Relaxed point defects in C2B9N9 (P-6m2)

Each is one defect in a periodic cell, named by the atoms that it adds and removes. Nearby atoms may have rearranged, and its site needn't be the most stable one. Unless it was free, the lattice is the bulk crystal's, which may come from another functional.

N in place of one C atom (B108C23N109, charge +1), loosely relaxed in r2SCAN+rVV10:
240
Lattice="7.487 4.3226 0 0 8.6452 0 0 0 32.6395" pbc="T T T"
N 0.027 2.873 3.247
N 2.523 2.873 3.247
N 6.267 5.034 3.243
N 0.028 7.196 3.241
N 1.275 9.356 3.239
N 3.771 9.357 3.249
N 6.267 9.357 3.248
N 5.018 11.518 3.247
B 0.029 1.433 3.262
B 1.277 3.593 3.264
B 3.772 3.593 3.264
N 1.275 5.034 3.25
N 3.77 5.035 3.253
B 0.029 5.754 3.263
B 2.524 5.754 3.268
B 5.019 5.754 3.267
N 2.524 7.195 3.253
N 5.018 7.195 3.253
B 1.278 7.915 3.264
B 3.773 7.916 3.268
B 6.267 7.916 3.265
B 2.525 10.077 3.261
B 5.02 10.077 3.264
B 6.267 12.238 3.262
B 1.205 0.737 6.527
N 2.454 1.457 6.516
B 2.453 2.898 6.528
B 4.948 2.898 6.528
N 1.207 3.618 6.516
N 3.702 3.618 6.517
N 6.198 3.618 6.515
B 1.205 5.06 6.528
B 3.701 5.06 6.529
B 6.196 5.06 6.528
N 2.454 5.78 6.517
N 4.95 5.78 6.516
N 7.446 5.78 6.515
B 2.453 7.221 6.528
B 4.949 7.221 6.529
B 7.444 7.221 6.528
N 1.206 7.941 6.515
N 3.702 7.941 6.517
N 6.198 7.941 6.517
B 3.701 9.382 6.528
B 6.196 9.382 6.528
N 4.95 10.102 6.516
N 7.445 10.102 6.516
B 7.444 11.544 6.527
B 0.042 1.426 9.791
N 0.041 2.868 9.783
N 2.537 2.867 9.783
B 1.29 3.588 9.791
B 3.786 3.588 9.791
N 1.288 5.029 9.784
N 3.784 5.029 9.783
N 6.28 5.029 9.783
B 0.042 5.749 9.791
B 2.538 5.749 9.791
B 5.034 5.749 9.791
N 0.041 7.19 9.783
N 2.537 7.19 9.783
N 5.032 7.19 9.783
B 1.291 7.91 9.791
B 3.786 7.91 9.791
B 6.281 7.91 9.791
N 1.289 9.351 9.783
N 3.784 9.352 9.783
N 6.28 9.351 9.783
B 2.538 10.071 9.791
B 5.034 10.071 9.791
N 5.032 11.513 9.783
B 6.281 12.233 9.791
B 1.206 0.727 13.056
N 2.455 1.447 13.052
B 2.454 2.889 13.056
B 4.949 2.889 13.055
N 1.207 3.609 13.052
N 3.703 3.609 13.052
N 6.199 3.609 13.052
B 1.206 5.05 13.056
B 3.702 5.05 13.056
B 6.197 5.05 13.055
N 2.455 5.77 13.052
N 4.951 5.77 13.052
N 7.446 5.77 13.052
B 2.454 7.211 13.056
B 4.949 7.212 13.056
B 7.445 7.211 13.056
N 1.207 7.931 13.052
N 3.703 7.931 13.052
N 6.199 7.931 13.052
B 3.702 9.373 13.056
B 6.197 9.373 13.055
N 4.951 10.093 13.052
N 7.446 10.093 13.052
B 7.445 11.534 13.055
B 0.041 1.441 16.321
N 0.04 2.882 16.319
N 2.536 2.882 16.319
B 1.289 3.602 16.321
B 3.785 3.602 16.321
N 1.288 5.043 16.319
N 3.783 5.044 16.319
N 6.279 5.043 16.32
B 0.041 5.764 16.321
B 2.537 5.763 16.321
B 5.033 5.763 16.321
N 0.04 7.205 16.319
N 2.536 7.205 16.319
N 5.031 7.205 16.32
B 1.289 7.925 16.321
B 3.785 7.925 16.321
B 6.28 7.925 16.321
N 1.288 9.366 16.319
N 3.783 9.366 16.319
N 6.279 9.366 16.319
B 2.537 10.086 16.321
B 5.033 10.086 16.321
N 5.031 11.527 16.319
B 6.28 12.247 16.321
B 1.207 0.728 19.579
N 2.456 1.447 19.581
B 2.454 2.888 19.579
B 4.95 2.889 19.579
N 1.208 3.609 19.581
N 3.704 3.609 19.581
N 6.199 3.609 19.581
B 3.702 5.05 19.579
B 1.207 5.05 19.579
B 6.198 5.05 19.579
N 2.456 5.77 19.581
N 4.951 5.77 19.581
N 7.447 5.77 19.581
B 2.454 7.211 19.579
B 4.95 7.211 19.579
B 7.446 7.211 19.579
N 1.208 7.931 19.581
N 3.704 7.931 19.581
N 6.199 7.931 19.581
B 3.702 9.372 19.579
B 6.198 9.373 19.579
N 4.951 10.093 19.581
N 7.447 10.093 19.581
B 7.446 11.534 19.579
B 0.042 1.427 22.844
B 1.29 3.588 22.844
B 3.786 3.588 22.844
B 0.042 5.749 22.844
B 2.537 5.749 22.844
B 5.034 5.749 22.844
B 1.29 7.91 22.844
B 3.786 7.911 22.844
B 6.281 7.91 22.844
B 2.538 10.072 22.844
B 5.034 10.072 22.844
B 6.281 12.233 22.844
N 0.041 2.868 22.851
N 2.537 2.868 22.851
N 1.288 5.029 22.851
N 3.784 5.029 22.851
N 6.28 5.029 22.852
N 0.041 7.191 22.852
N 2.536 7.19 22.851
N 5.032 7.19 22.851
N 1.288 9.352 22.852
N 3.784 9.352 22.851
N 6.28 9.352 22.851
N 5.032 11.513 22.851
B 1.206 0.737 26.11
N 2.455 1.457 26.122
B 2.454 2.899 26.11
B 4.949 2.899 26.11
N 1.207 3.618 26.121
N 3.703 3.619 26.121
N 6.198 3.619 26.123
B 1.206 5.06 26.11
B 3.701 5.06 26.109
B 6.197 5.06 26.11
N 2.455 5.78 26.121
N 4.951 5.78 26.121
N 7.446 5.78 26.123
B 2.454 7.221 26.11
B 4.949 7.221 26.109
B 7.445 7.221 26.11
N 1.207 7.941 26.123
N 3.703 7.941 26.121
N 6.198 7.941 26.121
B 3.701 9.383 26.109
B 6.197 9.383 26.11
N 4.951 10.103 26.121
N 7.446 10.103 26.122
B 7.445 11.544 26.11
B 0.03 1.43 29.368
N 0.028 2.871 29.383
N 2.523 2.87 29.382
B 1.277 3.591 29.365
B 3.772 3.591 29.365
N 1.276 5.032 29.38
N 3.772 5.032 29.377
N 6.268 5.032 29.389
B 0.03 5.752 29.366
B 2.525 5.751 29.361
B 5.021 5.752 29.362
N 0.029 7.194 29.391
N 2.525 7.193 29.377
N 5.02 7.192 29.377
B 1.28 7.912 29.366
B 3.774 7.913 29.361
B 6.268 7.914 29.363
N 1.276 9.354 29.392
N 3.772 9.355 29.381
N 6.268 9.355 29.382
B 2.526 10.075 29.368
B 5.021 10.074 29.365
N 5.019 11.516 29.384
B 6.268 12.235 29.368
C 2.479 1.449 32.628
C 1.237 2.156 32.627
C 3.731 2.173 32.629
C 1.221 3.607 32.629
C 3.727 3.615 32.628
C 6.229 3.624 32.627
C 2.48 4.33 32.628
C 4.985 4.338 32.629
N 7.476 4.331 32.628
C 2.476 5.777 32.628
C 4.97 5.778 32.628
C 7.469 5.764 32.628
C 1.229 6.498 32.629
C 3.727 6.497 32.628
C 6.228 6.484 32.628
C 1.222 7.943 32.628
C 3.729 7.938 32.628
C 6.224 7.932 32.629
C 2.48 8.657 32.628
C 4.986 8.661 32.628
C 7.474 8.656 32.628
C 4.975 10.11 32.628
C 7.469 10.099 32.628
C 6.24 10.827 32.629
